Relaxed structures: Pnma Cr3C2(001) on P42/mnm GeO2(100)

4 cells of Cr3C2(001) on 5 of GeO2(100), with [010] along [001]; the film is strained by +3.1% and +1.2% in the plane and −1.5% along its normal. The learned potential PET-MAD placed the film on the substrate, for up to three pairs of terminations. DFT then relaxed up to 6 Å on each side of the interface, with the rest of the substrate held and the rest of the film rigid, and the same atoms of each slab alone.

The strained slab of Pnma Cr3C2(001) alone (32 C and 48 Cr atoms), relaxed in r2SCAN+rVV10:
80
Lattice="2.8753 0 0 0 21.9978 0 0 0 23.04" pbc="T T F"
Cr 0.001 3.788 6.746
Cr 0.001 9.288 6.746
Cr 0.001 14.787 6.746
Cr 0.001 20.287 6.746
Cr 1.44 1.699 6.936
Cr 1.44 7.199 6.936
Cr 1.44 12.698 6.936
Cr 1.44 18.197 6.936
C 1.439 5.098 7.148
C 1.439 10.598 7.148
C 1.439 16.097 7.148
C 1.439 21.597 7.148
C 0.002 2.282 8.138
C 0.002 7.781 8.139
C 0.002 13.281 8.139
C 0.002 18.78 8.139
Cr 0.002 0.277 8.384
Cr 0.002 5.777 8.384
Cr 0.001 11.276 8.384
Cr 0.002 16.775 8.384
Cr 1.44 3.64 8.744
Cr 1.44 9.139 8.744
Cr 1.44 14.639 8.744
Cr 1.44 20.138 8.744
C 1.439 0.413 9.926
C 1.439 5.912 9.926
C 1.439 11.412 9.926
C 1.439 16.911 9.926
Cr 0.002 1.991 10.181
Cr 0.001 7.49 10.181
Cr 0.002 12.989 10.181
Cr 0.002 18.489 10.181
Cr 0.001 4.743 10.692
Cr 0.001 10.243 10.692
Cr 0.001 15.742 10.692
Cr 0.001 21.242 10.692
C 1.439 3.17 10.943
C 1.439 8.67 10.943
C 1.439 14.169 10.943
C 1.439 19.669 10.943
Cr 1.439 0.885 12.1
Cr 1.439 6.384 12.1
Cr 1.439 11.883 12.1
Cr 1.439 17.383 12.1
Cr 0.002 3 12.465
Cr 0.002 8.5 12.465
Cr 0.002 13.999 12.465
Cr 0.002 19.499 12.465
C 0.001 5.042 12.708
C 0.001 10.542 12.708
C 0.001 16.041 12.708
C 0.001 21.541 12.708
C 1.441 2.446 13.788
C 1.441 7.945 13.788
C 1.441 13.445 13.788
C 1.441 18.944 13.788
Cr 1.437 4.474 14.047
Cr 1.437 9.973 14.047
Cr 1.437 15.472 14.047
Cr 1.437 20.972 14.047
Cr 0.002 1.057 14.218
Cr 0.002 6.556 14.218
Cr 0.002 12.056 14.218
Cr 0.002 17.555 14.218
C 0.001 4.141 15.62
C 0.001 9.64 15.62
C 0.001 15.14 15.62
C 0.001 20.639 15.62
Cr 1.44 2.623 15.778
Cr 1.44 8.122 15.778
Cr 1.44 13.622 15.778
Cr 1.44 19.121 15.778
Cr 1.438 0.012 16.12
Cr 1.438 5.511 16.12
Cr 1.438 11.011 16.12
Cr 1.438 16.51 16.12
C 0 1.373 16.288
C 0 6.872 16.288
C 0 12.372 16.288
C 0 17.871 16.288
